Relaxed crystal structures

Mn2Si(P2O7)2 (C2/c), relaxed in r2SCAN+U:
{"group": "C2/c", "cell": {"a": 17.14, "b": 5.071, "c": 12.412, "beta": 103.35}, "sites": [["Mn", "8f", 0.2461, 0.1544, 0.1313], ["Si", "4e", 0, 0.851, 0.25], ["P", "8f", 0.1218, 0.3584, 0.6324], ["P", "8f", 0.1338, 0.1691, 0.4147], ["O", "8f", 0.0433, 0.3363, 0.6765], ["O", "8f", 0.0636, 0.0369, 0.3297], ["O", "8f", 0.0914, 0.2155, 0.5153], ["O", "8f", 0.1393, 0.359, 0.1177], ["O", "8f", 0.1529, 0.4262, 0.3697], ["O", "8f", 0.1891, 0.1943, 0.7014], ["O", "8f", 0.2015, 0.0237, 0.9529]]}

Y2Be2MnSi2O10 (P21/c), relaxed in r2SCAN+U:
{"group": "P2_1/c", "cell": {"a": 4.762, "b": 7.483, "c": 10.013, "beta": 89.58}, "sites": [["Mn", "2a", 0, 0, 0], ["Y", "4e", 0.0016, 0.1048, 0.3283], ["Si", "4e", 0.4811, 0.2794, 0.0774], ["Be", "4e", 0.5342, 0.4108, 0.3327], ["O", "4e", 0.2372, 0.4129, 0.0286], ["O", "4e", 0.6745, 0.2849, 0.45], ["O", "4e", 0.6931, 0.3469, 0.1942], ["O", "4e", 0.3162, 0.106, 0.1419], ["O", "4e", 0.2035, 0.409, 0.3269]]}

Li3MgMnAl3O8 (R-3m), relaxed in r2SCAN+U:
{"group": "R-3m", "cell": {"a": 5.738, "c": 14.673}, "sites": [["Mn", "3a", 0, 0, 0], ["Mg", "3b", 0, 0, 0.5], ["Li", "9e", 0.5, 0, 0], ["Al", "9d", 0.5, 0, 0.5], ["O", "6c", 0, 0, 0.2381], ["O", "18h", 0.1597, 0.8403, 0.096]]}

Mg9MnO10 (Cmmm), relaxed in r2SCAN+U:
{"group": "Cmmm", "cell": {"a": 21.183, "b": 4.236, "c": 4.236}, "sites": [["Mn", "2a", 0, 0, 0], ["Mg", "4g", 0.2011, 0, 0], ["Mg", "4g", 0.3988, 0, 0], ["Mg", "4h", 0.1013, 0, 0.5], ["Mg", "4h", 0.2997, 0, 0.5], ["Mg", "2c", 0.5, 0, 0.5], ["O", "4g", 0.1039, 0, 0], ["O", "4g", 0.2996, 0, 0], ["O", "2b", 0.5, 0, 0], ["O", "2d", 0, 0, 0.5], ["O", "4h", 0.2006, 0, 0.5], ["O", "4h", 0.4001, 0, 0.5]]}

Mg9MnO10 (Cmmm), relaxed in r2SCAN:
{"group": "Cmmm", "cell": {"a": 21.176, "b": 4.233, "c": 4.233}, "sites": [["Mn", "2a", 0, 0, 0], ["Mg", "4g", 0.201, 0, 0], ["Mg", "4g", 0.3989, 0, 0], ["Mg", "4h", 0.1012, 0, 0.5], ["Mg", "4h", 0.2997, 0, 0.5], ["Mg", "2c", 0.5, 0, 0.5], ["O", "4g", 0.1038, 0, 0], ["O", "4g", 0.2996, 0, 0], ["O", "2b", 0.5, 0, 0], ["O", "2d", 0, 0, 0.5], ["O", "4h", 0.2006, 0, 0.5], ["O", "4h", 0.4001, 0, 0.5]]}
